Relaxed structures from a DFT study of interstitial H in amorphous In-Ga-Zn oxide (In:Ga:Zn = 2:1:1)

They can include metastable forms and reference structures, such as a clean host or a free molecule. Learned potentials proposed many of the starting structures, and made any amorphous part.

A periodic cell (Ga18HIn36O99Zn18, charge +1), relaxed in r2SCAN:
172
Lattice="12.9428 0 0 0 12.9428 0 0 0 12.9428" pbc="T T T"
O 4.48 3.176 0.012
O 8.746 11.623 0.007
O 1.818 2.602 0.145
O 9.136 4.128 0.067
O 6.967 8.927 0.246
O 2.471 12.478 0.378
In 12.389 9.346 0.516
O 10.082 0.986 0.596
O 9.893 8.621 0.696
In 3.632 1.318 0.825
O 12.22 2.998 0.815
Zn 5.471 10.13 0.829
In 1.422 6.367 0.895
Zn 6.989 7.162 0.906
Zn 8.492 9.954 0.956
In 4.944 4.943 1.117
O 3.648 9.548 1.299
O 11.208 11.246 1.273
O 6.097 11.822 1.413
Zn 2.583 11.2 1.809
Ga 0.908 2.881 1.86
Ga 8.738 4.588 1.869
Zn 9.403 12.385 1.898
In 7.094 2.067 2
O 10.744 5.236 1.976
O 12.41 7.769 1.965
O 0.819 10.308 2.043
In 10.847 2.09 2.14
O 5.466 6.859 2.083
O 6.746 4.214 2.214
O 1.019 4.716 2.172
O 8.306 6.407 2.208
In 10.303 7.289 2.283
O 5.092 1.707 2.374
O 2.392 2.031 2.682
O 9.027 2.954 2.716
Ga 12.372 11.544 2.656
O 3.734 4.749 2.822
O 2.25 7.113 2.77
O 8.482 10.667 2.816
O 7.846 0.34 2.913
In 4.117 8.203 3.003
O 0.355 0.079 3.136
Ga 6.807 11.622 3.082
Zn 12.15 4.699 3.224
In 0.876 8.667 3.322
O 10.597 0.363 3.379
O 12.447 2.757 3.412
O 5.491 9.854 3.4
O 3.137 12.146 3.393
Ga 2.088 5.347 3.569
In 6.473 5.846 3.688
Ga 2.038 0.587 3.795
In 4.282 3.024 3.76
O 11.731 10.42 3.962
O 10.156 7.778 4.324
O 0.216 5.796 4.436
O 2.815 9.254 4.527
In 9.682 10.087 4.495
In 8.9 0.968 4.623
O 5.083 7.199 4.713
In 12.167 1.012 4.803
In 4.183 10.987 4.8
O 6.108 12.09 4.768
Zn 6.231 8.753 4.877
O 5.446 4.439 5.043
O 7.286 2.267 5.205
O 2.434 4.482 5.172
Zn 11.752 7.231 5.211
O 7.889 5.599 5.27
O 0.256 8.57 5.256
O 1.32 1.27 5.41
O 4.108 1.804 5.392
O 7.971 9.231 5.374
Zn 5.846 0.961 5.51
O 8.894 11.974 5.582
Zn 8.724 7.372 5.715
O 10.448 1.782 5.766
Ga 12.448 10.317 5.794
Ga 7.069 3.978 5.89
O 12.427 12.223 6.036
Ga 0.842 5.537 6.22
In 4.142 5.817 6.165
Ga 2.046 8.704 6.212
O 5.435 9.892 6.339
O 3.217 12.067 6.307
O 2.235 6.818 6.365
O 10.78 9.828 6.414
In 2.505 2.739 6.471
In 7.204 11.067 6.542
Zn 1.341 12.345 6.479
O 12.209 6.374 6.829
O 1.1 10.253 6.865
Zn 10.221 11.541 7.033
O 5.972 12.906 7.36
Ga 9.997 1.693 7.535
O 0.948 4.135 7.516
O 3.702 4.236 7.591
O 5.298 6.962 7.565
O 8.469 7.724 7.612
O 6.822 4.285 7.714
Ga 4.924 8.748 7.718
Ga 4.099 12.84 7.702
O 3.137 8.949 7.773
O 2.865 1.305 8.015
O 8.188 1.78 7.997
O 10.4 0.037 8.199
Zn 12.445 7.561 8.225
O 8.599 10.737 8.197
O 10.429 3.29 8.27
In 7.155 6.324 8.325
Zn 5.166 3.574 8.64
Ga 9.138 9.041 8.724
Ga 6.853 0.839 8.817
Zn 2.312 4.829 8.833
O 0.009 1.688 8.948
Zn 8.519 3.559 8.87
In 2.063 10.331 8.91
In 12.26 3.771 9.046
O 5.93 9.591 9.047
O 3.95 11.558 8.992
O 10.829 8.361 9.082
H 5.448 10.443 9.14
O 0.345 11.485 9.296
O 5.449 1.837 9.422
O 8.81 5.442 9.359
O 0.723 8.533 9.434
Ga 1.782 1.533 9.472
O 12.279 5.856 9.55
Zn 10.42 6.383 9.636
In 11.868 0.066 9.668
Zn 9.047 12.121 9.754
In 12.18 9.867 10.213
O 7.29 12.718 10.246
O 1.584 3.238 10.294
O 2.491 5.947 10.329
O 6.602 6.839 10.277
O 4.696 4.229 10.488
O 10.641 11.215 10.466
O 8.633 8.887 10.614
O 7.743 3.297 10.728
O 2.295 0.401 10.774
O 10.053 0.737 10.786
In 0.639 6.913 10.877
In 4.674 6.249 11.042
In 6.51 8.976 11.043
In 4.087 12.135 10.981
O 11.383 3.445 11.106
O 2.493 10.683 11.092
In 5.845 2.512 11.438
In 7.972 5.336 11.365
O 4.53 8.238 11.36
O 12.681 0.378 11.734
O 9.858 6.341 11.703
O 11.724 8.362 11.668
In 2.843 4.03 11.778
Ga 9.889 8.19 11.812
O 5.593 10.827 11.781
In 9.225 2.211 11.942
In 0.071 2.399 11.889
Ga 1.267 12.133 11.866
O 4.958 0.645 12.146
O 12.915 10.797 12.081
In 3.003 9.119 12.304
O 0.199 5.494 12.396
In 10.794 12.258 12.362
In 6.886 12.488 12.437
O 6.336 5.726 12.626
O 1.288 8.083 12.638
In 11.186 4.855 12.729
O 7.332 1.651 12.88
O 3.3 5.761 12.919

A periodic cell (Ga18HIn36O99Zn18, charge +1), relaxed in HSE06:
172
Lattice="12.9428 0 0 0 12.9428 0 0 0 12.9428" pbc="T T T"
O 4.491 3.163 -0.001
O 8.735 11.642 0.022
O 1.815 2.611 0.116
O 9.158 4.116 0.053
O 6.954 8.931 0.254
O 2.481 12.485 0.378
In 12.403 9.347 0.52
O 10.071 0.996 0.611
O 9.837 8.597 0.714
In 3.638 1.318 0.814
O 12.22 2.981 0.803
Zn 5.463 10.132 0.833
In 1.462 6.339 0.871
Zn 6.981 7.162 0.915
Zn 8.479 9.968 0.967
In 4.955 4.927 1.111
O 3.64 9.544 1.292
O 11.221 11.247 1.252
O 6.105 11.819 1.418
Ga 0.905 2.885 1.835
Ga 8.746 4.595 1.849
Zn 2.58 11.199 1.808
Zn 9.395 12.402 1.912
In 7.091 2.075 2.002
O 10.751 5.25 1.957
O 12.383 7.81 1.982
In 10.841 2.104 2.14
O 5.456 6.839 2.085
O 0.817 10.304 2.059
O 6.742 4.21 2.203
O 1.024 4.715 2.159
O 8.306 6.394 2.209
In 10.296 7.29 2.288
O 5.088 1.724 2.361
O 2.382 2.019 2.644
Ga 12.366 11.532 2.65
O 9.025 2.97 2.693
O 2.256 7.103 2.75
O 3.725 4.727 2.802
O 8.482 10.691 2.833
O 7.836 0.367 2.933
In 4.122 8.193 3.001
O 0.332 0.077 3.124
Ga 6.815 11.647 3.085
Zn 12.156 4.7 3.212
In 0.895 8.65 3.301
O 10.578 0.397 3.384
O 12.438 2.757 3.397
O 5.47 9.845 3.4
O 3.113 12.144 3.399
Ga 2.087 5.34 3.562
In 6.472 5.835 3.678
Ga 2.014 0.591 3.762
In 4.282 3.024 3.751
O 11.693 10.456 3.966
O 10.158 7.775 4.323
O 0.229 5.791 4.43
O 2.828 9.246 4.517
In 9.673 10.088 4.508
In 8.902 0.966 4.643
O 5.094 7.188 4.7
In 12.166 1.014 4.792
In 4.182 10.986 4.781
O 6.101 12.083 4.765
Zn 6.216 8.764 4.88
O 5.45 4.441 5.029
O 7.302 2.266 5.229
O 2.444 4.486 5.165
O 7.886 5.596 5.249
Zn 11.776 7.251 5.197
O 0.264 8.603 5.22
O 1.328 1.287 5.38
O 4.122 1.831 5.386
O 7.968 9.229 5.372
Zn 5.849 0.962 5.515
O 8.874 11.977 5.599
Zn 8.722 7.368 5.717
O 10.455 1.753 5.783
Ga 12.447 10.34 5.78
Ga 7.07 3.986 5.881
O 12.459 12.237 6.01
Ga 0.854 5.549 6.218
In 4.147 5.819 6.155
Ga 2.046 8.714 6.197
O 2.249 6.827 6.335
O 3.238 12.064 6.288
O 10.789 9.847 6.409
O 5.438 9.895 6.351
Zn 1.365 12.353 6.448
In 2.515 2.742 6.456
In 7.198 11.059 6.541
O 12.239 6.408 6.818
O 1.1 10.254 6.858
Zn 10.19 11.533 7.055
O 5.97 12.906 7.368
O 0.948 4.139 7.507
O 5.304 6.968 7.545
Ga 10.008 1.684 7.552
O 3.708 4.236 7.577
O 8.459 7.715 7.622
O 6.832 4.298 7.704
Ga 4.909 8.746 7.718
Ga 4.098 12.826 7.695
O 3.125 8.953 7.77
O 2.852 1.289 7.992
O 8.204 1.772 8.023
O 10.419 0.031 8.221
Zn 12.416 7.569 8.244
O 8.584 10.725 8.205
O 10.442 3.286 8.269
In 7.146 6.327 8.335
Zn 5.177 3.589 8.637
Ga 9.116 9.029 8.744
Ga 6.854 0.84 8.82
Zn 2.324 4.797 8.842
Zn 8.528 3.56 8.875
In 2.045 10.322 8.911
O 0.011 1.692 9.005
In 12.265 3.776 9.039
O 3.931 11.561 8.991
O 10.81 8.37 9.107
O 5.886 9.573 9.073
H 5.412 10.424 9.159
O 0.332 11.463 9.31
O 5.46 1.848 9.42
O 8.796 5.443 9.371
Ga 1.797 1.526 9.466
O 12.278 5.861 9.546
O 0.707 8.533 9.461
In 11.881 0.056 9.689
Zn 10.415 6.382 9.665
Zn 9.063 12.135 9.771
In 12.177 9.866 10.248
O 1.647 3.233 10.268
O 2.501 5.947 10.326
O 6.582 6.832 10.275
O 7.308 12.741 10.257
O 4.709 4.234 10.49
O 10.655 11.234 10.503
O 8.61 8.877 10.63
O 7.741 3.293 10.745
O 2.292 0.383 10.762
O 10.071 0.762 10.813
In 0.658 6.898 10.867
In 4.084 12.124 10.975
O 11.456 3.473 11.089
In 4.672 6.245 11.051
In 6.493 8.969 11.059
O 2.516 10.671 11.087
In 5.844 2.499 11.429
In 7.967 5.33 11.363
O 4.536 8.217 11.42
O 9.846 6.339 11.708
O 11.693 8.39 11.699
O 12.684 0.363 11.751
In 2.871 4.005 11.763
Ga 9.868 8.189 11.836
O 5.596 10.833 11.776
In 0.075 2.381 11.878
Ga 1.279 12.128 11.871
In 9.186 2.192 11.966
O 4.952 0.637 12.129
O 0.026 10.768 12.09
In 2.993 9.117 12.304
O 0.184 5.529 12.404
In 10.778 12.282 12.379
In 6.874 12.482 12.439
O 6.349 5.721 12.628
O 1.302 8.059 12.636
In 11.195 4.85 12.717
O 7.312 1.642 12.891
O 3.314 5.722 12.908

A periodic cell (Ga18In36O99Zn18), relaxed in r2SCAN:
171
Lattice="12.9428 0 0 0 12.9428 0 0 0 12.9428" pbc="T T T"
O 4.466 3.179 0.006
O 8.74 11.633 0.022
O 1.813 2.626 0.148
O 9.134 4.127 0.064
O 6.958 8.927 0.173
O 2.435 12.51 0.416
In 12.405 9.357 0.521
O 10.069 0.993 0.609
O 9.894 8.634 0.701
In 3.623 1.323 0.815
O 12.213 2.992 0.823
Zn 5.483 10.126 0.775
In 1.423 6.379 0.896
Zn 6.977 7.177 0.869
Zn 8.465 9.947 0.94
In 4.941 4.939 1.119
O 3.661 9.55 1.277
O 11.215 11.254 1.276
O 6.099 11.806 1.411
Zn 2.59 11.197 1.804
Ga 0.901 2.89 1.863
Ga 8.727 4.597 1.859
Zn 9.393 12.371 1.911
In 7.096 2.064 2.023
O 10.743 5.246 1.972
O 12.423 7.772 1.965
O 5.467 6.868 2.066
O 0.823 10.311 2.058
In 10.834 2.092 2.155
O 6.739 4.215 2.219
O 1.015 4.726 2.174
O 8.3 6.418 2.181
In 10.303 7.299 2.277
O 5.085 1.715 2.368
O 2.383 2.038 2.685
O 9.019 2.969 2.71
Ga 12.368 11.543 2.668
O 3.727 4.745 2.817
O 2.263 7.118 2.767
O 8.474 10.645 2.824
O 7.842 0.326 2.922
In 4.134 8.218 2.994
O 0.343 0.085 3.145
Ga 6.791 11.594 3.093
Zn 12.147 4.715 3.226
In 0.892 8.665 3.33
O 10.582 0.361 3.394
O 12.432 2.77 3.421
O 5.511 9.854 3.406
O 3.132 12.149 3.386
Ga 2.09 5.355 3.569
In 6.475 5.858 3.676
Ga 2.032 0.589 3.794
In 4.288 3.029 3.763
O 11.711 10.425 3.966
O 10.154 7.782 4.316
O 0.216 5.814 4.434
O 2.827 9.259 4.524
In 9.652 10.081 4.53
In 8.877 0.916 4.659
O 5.084 7.199 4.692
In 12.159 1.019 4.809
In 4.193 11.001 4.799
O 6.098 12.099 4.765
Zn 6.211 8.757 4.925
O 5.446 4.451 5.037
O 7.282 2.265 5.202
O 2.431 4.502 5.175
O 7.907 5.58 5.231
Zn 11.752 7.262 5.215
O 0.271 8.583 5.259
O 1.313 1.293 5.403
O 4.117 1.825 5.403
O 7.961 9.196 5.44
Zn 5.846 0.95 5.508
O 8.848 11.94 5.631
Zn 8.739 7.338 5.716
O 10.431 1.769 5.771
Ga 12.461 10.32 5.786
Ga 7.066 3.984 5.885
O 12.437 12.225 6.034
Ga 0.844 5.562 6.222
In 4.155 5.844 6.176
Ga 2.096 8.721 6.233
O 5.391 9.916 6.335
O 3.211 12.123 6.258
O 2.24 6.836 6.37
O 10.801 9.827 6.412
In 2.502 2.759 6.468
Zn 1.342 12.358 6.48
In 7.173 11.005 6.688
O 12.211 6.398 6.828
O 1.126 10.261 6.86
Zn 10.231 11.534 7.05
O 5.966 12.91 7.374
Ga 10 1.701 7.547
O 0.943 4.156 7.516
O 5.295 6.984 7.539
O 3.7 4.249 7.592
O 8.63 7.62 7.622
O 6.826 4.316 7.705
Ga 4.084 12.857 7.677
Ga 4.995 8.823 7.833
O 3.181 8.957 7.808
O 2.856 1.331 8.009
O 8.188 1.791 7.999
O 10.419 0.05 8.203
Zn 12.419 7.59 8.225
O 8.689 10.761 8.222
O 10.431 3.304 8.266
In 7.14 6.396 8.333
Zn 5.178 3.603 8.637
Ga 9.082 9.025 8.747
Ga 6.85 0.853 8.821
Zn 2.314 4.843 8.832
Zn 8.505 3.581 8.855
O 6.369 9.371 8.86
In 2.057 10.332 8.914
O 3.839 11.597 8.949
O 0.011 1.696 8.952
In 12.26 3.785 9.053
O 10.829 8.399 9.1
O 0.328 11.483 9.29
O 5.444 1.855 9.415
O 8.801 5.442 9.364
O 0.719 8.543 9.437
Ga 1.786 1.54 9.476
O 12.26 5.872 9.549
Zn 10.396 6.409 9.599
In 11.875 0.073 9.681
Zn 9.057 12.133 9.77
In 12.167 9.873 10.22
O 1.577 3.248 10.294
O 2.474 5.947 10.34
O 6.615 6.78 10.31
O 7.31 12.763 10.264
O 4.681 4.235 10.487
O 10.647 11.238 10.502
O 8.658 8.875 10.636
O 7.733 3.292 10.727
O 2.305 0.426 10.791
O 10.063 0.759 10.796
In 0.623 6.924 10.877
In 6.497 9.041 10.902
In 4.12 12.136 10.906
O 11.398 3.455 11.105
In 4.685 6.259 11.05
O 2.506 10.71 11.107
O 4.508 8.27 11.233
In 5.832 2.517 11.436
In 7.969 5.338 11.359
O 12.688 0.382 11.744
O 9.864 6.336 11.71
O 11.739 8.359 11.684
In 2.833 4.052 11.772
Ga 9.902 8.183 11.823
O 5.594 10.844 11.757
In 9.203 2.211 11.95
In 0.073 2.403 11.893
Ga 1.287 12.142 11.876
O 4.947 0.641 12.128
O 12.934 10.8 12.085
In 3.021 9.118 12.275
O 0.2 5.502 12.402
In 10.797 12.276 12.379
In 6.878 12.499 12.445
O 6.329 5.703 12.639
O 1.305 8.092 12.636
In 11.183 4.861 12.724
O 7.316 1.659 12.897
O 3.308 5.781 12.919

A periodic cell (Ga18HIn36O99Zn18, charge -1), relaxed in r2SCAN:
172
Lattice="12.9428 0 0 0 12.9428 0 0 0 12.9428" pbc="T T T"
O 8.768 11.651 0.02
O 9.198 4.027 0.131
O 7.032 8.916 0.083
O 1.851 2.691 0.229
In 12.415 9.31 0.533
O 2.439 12.542 0.475
O 10.106 0.986 0.656
O 9.998 8.7 0.675
Zn 5.508 10.096 0.659
In 3.617 1.371 0.797
Zn 6.989 7.167 0.797
O 12.228 2.973 0.914
In 1.51 6.301 0.925
Zn 8.512 9.947 0.906
In 4.946 4.915 1.076
O 3.696 9.527 1.203
O 11.242 11.265 1.298
O 6.084 11.784 1.344
Zn 2.632 11.159 1.798
Ga 0.913 2.912 1.947
Ga 8.769 4.581 1.876
Zn 9.381 12.391 1.925
In 7.08 2.076 2.035
O 5.46 6.87 1.968
O 12.399 7.759 2.002
O 6.781 4.224 2.144
O 10.74 5.238 2.07
O 0.851 10.271 2.081
In 10.821 2.098 2.229
O 8.305 6.422 2.151
O 0.981 4.746 2.261
In 10.303 7.315 2.269
O 5.049 1.794 2.362
O 3.699 4.753 2.721
Ga 12.423 11.508 2.67
O 2.354 2.02 2.765
O 9.003 2.962 2.779
O 2.264 7.094 2.804
O 8.412 10.647 2.806
O 7.812 0.325 2.925
In 4.144 8.197 2.973
Ga 6.707 11.62 3.056
O 0.32 0.067 3.222
Zn 12.143 4.744 3.335
In 0.864 8.612 3.369
O 5.458 9.885 3.368
O 3.085 12.118 3.414
O 10.542 0.353 3.453
O 12.406 2.773 3.508
In 6.57 5.868 3.576
Ga 2.09 5.341 3.672
In 4.188 3.066 3.814
Ga 2.015 0.567 3.868
O 11.734 10.434 3.986
O 9.998 7.92 4.251
O 2.767 9.216 4.549
In 9.583 10.134 4.496
O 0.341 5.664 4.591
O 5.309 7.239 4.588
In 8.851 0.888 4.703
O 5.995 12.128 4.7
Zn 6.274 8.88 4.836
In 4.122 10.982 4.835
In 12.146 1.008 4.86
O 5.549 4.452 4.941
O 2.722 4.326 5.066
O 7.292 2.238 5.237
O 7.98 5.553 5.199
O 0.195 8.463 5.289
Zn 5.819 0.938 5.476
O 1.285 1.25 5.493
O 4.119 1.838 5.487
H 2.937 6.993 5.639
O 7.962 9.211 5.581
Zn 8.642 7.327 5.672
Zn 11.322 7.806 5.67
O 8.815 11.908 5.685
O 10.425 1.756 5.812
Ga 12.505 10.311 5.772
Ga 7.115 3.976 5.86
In 4.305 5.829 6.03
O 12.357 12.182 6.13
Ga 2.026 8.52 6.289
O 10.804 9.742 6.32
O 5.369 9.939 6.295
O 3.133 12.115 6.312
Ga 0.223 5.562 6.402
In 2.448 2.828 6.525
Zn 1.269 12.351 6.624
O 11.477 6.274 6.795
O 1.116 10.155 6.877
In 7.176 10.901 6.903
Zn 10.289 11.55 7.012
O 1.257 6.901 7.279
O 5.984 12.89 7.383
O 0.816 4.142 7.463
O 5.429 6.989 7.45
Ga 10.069 1.742 7.601
O 3.651 4.447 7.581
O 8.906 7.515 7.646
O 6.83 4.338 7.674
Ga 5.017 8.791 7.742
Ga 4.081 12.904 7.653
O 3.202 8.835 7.789
O 8.243 1.819 8.011
O 2.925 1.422 8.068
O 10.437 0.057 8.229
O 10.513 3.361 8.311
In 7.232 6.404 8.312
Zn 12.702 7.633 8.309
O 8.837 10.717 8.257
Zn 2.23 5.493 8.471
Zn 10.452 6.048 8.464
Zn 5.097 3.678 8.598
Ga 9.384 9.003 8.72
O 6.396 9.452 8.733
Ga 6.874 0.883 8.79
O 0.05 1.619 8.852
Zn 8.486 3.567 8.88
O 11.186 8.683 8.87
In 2.146 10.293 8.914
O 3.871 11.608 8.921
In 12.375 3.716 9.207
O 8.881 5.426 9.337
O 0.45 11.533 9.265
O 5.507 1.938 9.376
O 12.254 5.879 9.444
Ga 1.787 1.509 9.503
In 11.922 0.057 9.695
O 0.945 8.613 9.688
Zn 9.128 12.149 9.774
O 7.363 12.782 10.22
O 2.393 5.918 10.314
O 6.697 6.835 10.271
In 12.297 9.917 10.251
O 1.413 3.15 10.399
O 4.703 4.286 10.45
O 8.808 8.803 10.54
O 10.735 11.257 10.538
O 2.364 0.43 10.823
O 10.106 0.761 10.823
O 7.78 3.325 10.756
In 6.598 9.053 10.796
In 0.537 6.891 10.938
In 4.183 12.13 10.881
In 4.765 6.277 11.052
O 2.594 10.728 11.146
O 11.421 3.407 11.188
O 4.557 8.293 11.156
In 8.066 5.366 11.347
In 5.863 2.545 11.412
In 2.81 4.102 11.634
O 11.791 8.306 11.638
O 5.708 10.844 11.664
O 12.736 0.35 11.761
Ga 9.97 8.1 11.801
Ga 1.358 12.131 11.909
In 9.243 2.2 11.98
In 0.104 2.362 12.019
O 4.985 0.645 12.101
O 9.776 6.319 12.074
O 0.08 10.764 12.131
In 2.997 9.033 12.213
In 10.834 12.282 12.413
In 6.914 12.517 12.419
O 0.209 5.457 12.452
O 6.357 5.681 12.574
O 1.307 8.039 12.723
In 11.194 4.834 12.795
O 3.343 5.794 12.845
O 7.335 1.662 12.901
O 4.456 3.19 12.858

A periodic cell (Ga18HIn36O99Zn18, charge -1), relaxed in HSE06:
172
Lattice="12.9428 0 0 0 12.9428 0 0 0 12.9428" pbc="T T T"
O 8.751 11.679 0.04
O 9.24 4.016 0.129
O 7.022 8.92 0.098
O 1.873 2.729 0.192
O 2.464 12.52 0.45
In 12.438 9.296 0.543
O 10.111 0.999 0.673
O 9.951 8.668 0.693
Zn 5.503 10.101 0.672
In 3.612 1.377 0.764
Zn 7.001 7.164 0.81
O 12.261 2.969 0.913
In 1.557 6.268 0.917
Zn 8.511 9.963 0.913
In 4.954 4.892 1.085
O 3.694 9.513 1.193
O 11.241 11.237 1.267
O 6.074 11.793 1.347
Zn 2.613 11.134 1.779
Ga 0.943 2.931 1.936
Ga 8.798 4.585 1.867
Zn 9.362 12.43 1.931
In 7.07 2.098 2.03
O 5.475 6.85 1.973
O 12.37 7.793 2.03
O 6.797 4.224 2.125
O 10.769 5.25 2.064
O 0.832 10.24 2.136
In 10.835 2.125 2.225
O 8.319 6.405 2.159
O 5.04 1.816 2.335
O 1.055 4.752 2.282
In 10.3 7.313 2.287
O 2.347 1.914 2.653
O 2.288 7.118 2.747
Ga 12.386 11.475 2.662
O 9.013 2.974 2.763
O 3.777 4.776 2.783
O 8.386 10.678 2.818
O 7.796 0.368 2.939
In 4.159 8.156 2.974
Ga 6.712 11.677 3.048
O 0.258 0.052 3.183
Zn 12.208 4.754 3.322
O 10.514 0.397 3.448
In 0.879 8.551 3.381
O 5.381 9.863 3.377
O 3.007 12.035 3.441
O 12.41 2.777 3.502
In 6.561 5.83 3.565
Ga 2.167 5.35 3.747
Ga 1.956 0.519 3.797
In 4.133 3 3.817
O 11.626 10.498 4.001
O 9.975 7.929 4.26
In 9.54 10.156 4.51
O 0.36 5.747 4.578
O 5.369 7.244 4.593
In 8.864 0.91 4.71
O 2.777 9.105 4.662
O 5.968 12.122 4.673
In 12.137 1.012 4.84
O 2.454 3.896 4.835
Zn 6.265 8.921 4.832
In 4.12 10.966 4.838
O 5.534 4.429 4.947
O 7.956 5.555 5.195
H 2.915 6.421 5.187
O 7.324 2.242 5.266
O 0.157 8.572 5.276
Zn 5.863 0.923 5.492
O 1.288 1.167 5.452
O 4.182 1.814 5.535
O 7.95 9.23 5.587
Zn 8.617 7.335 5.669
Zn 11.308 7.856 5.666
O 8.781 11.933 5.7
O 10.437 1.742 5.831
Ga 12.436 10.369 5.763
Ga 7.11 3.978 5.861
In 4.408 5.863 6.028
O 12.323 12.217 6.124
Ga 1.949 8.664 6.337
O 10.766 9.77 6.343
O 5.384 9.96 6.316
O 3.15 12.069 6.324
Ga 0.266 5.614 6.383
In 2.457 2.765 6.506
Zn 1.273 12.353 6.57
O 11.559 6.379 6.847
O 1.041 10.234 6.921
In 7.18 10.901 6.929
Zn 10.254 11.581 7.026
O 1.366 6.965 7.173
O 6 12.876 7.407
O 0.828 4.203 7.47
O 3.654 4.455 7.483
O 5.408 7.026 7.47
Ga 10.081 1.744 7.616
Ga 4.089 12.894 7.64
O 6.824 4.375 7.667
O 8.873 7.537 7.651
Ga 4.997 8.833 7.764
O 3.184 8.911 7.791
O 8.257 1.836 8.035
O 2.908 1.402 8.058
O 10.438 0.065 8.266
O 10.538 3.354 8.322
In 7.227 6.416 8.323
Zn 12.745 7.628 8.299
O 8.818 10.723 8.283
Zn 2.253 5.472 8.453
Zn 10.475 6.149 8.52
Zn 5.09 3.7 8.567
Ga 9.37 9.013 8.742
Ga 6.88 0.9 8.797
O 6.369 9.46 8.772
O 0.047 1.618 8.877
Zn 8.525 3.583 8.892
O 11.16 8.642 8.906
O 3.853 11.639 8.94
In 2.128 10.332 8.96
In 12.393 3.732 9.2
O 8.891 5.446 9.329
O 5.518 1.967 9.364
O 12.29 5.899 9.443
O 0.432 11.524 9.353
Ga 1.787 1.498 9.504
In 11.922 0.064 9.727
O 0.922 8.613 9.677
Zn 9.135 12.17 9.799
O 7.374 12.822 10.239
O 2.38 5.913 10.297
O 6.705 6.831 10.273
In 12.271 9.902 10.274
O 1.446 3.14 10.383
O 4.701 4.309 10.422
O 8.798 8.803 10.563
O 10.738 11.27 10.573
O 2.353 0.409 10.818
O 7.788 3.339 10.772
In 6.592 9.055 10.82
O 10.118 0.783 10.859
In 0.549 6.892 10.945
In 4.175 12.123 10.897
In 4.802 6.268 11.084
O 2.614 10.703 11.144
O 11.496 3.436 11.178
O 4.57 8.271 11.191
In 8.076 5.373 11.336
In 5.867 2.549 11.392
In 2.829 4.104 11.602
O 11.783 8.314 11.669
O 5.71 10.854 11.669
O 12.737 0.349 11.787
Ga 9.963 8.094 11.824
Ga 1.352 12.115 11.901
In 9.215 2.188 12.01
In 0.128 2.36 12.014
O 4.982 0.653 12.08
O 9.786 6.304 12.051
O 0.117 10.73 12.144
In 3.004 9.019 12.218
In 10.824 12.301 12.432
In 6.899 12.523 12.423
O 0.207 5.491 12.473
O 6.376 5.675 12.577
O 1.329 8.013 12.72
O 4.477 3.195 12.83
In 11.213 4.833 12.786
O 3.369 5.766 12.836
O 7.321 1.663 12.906
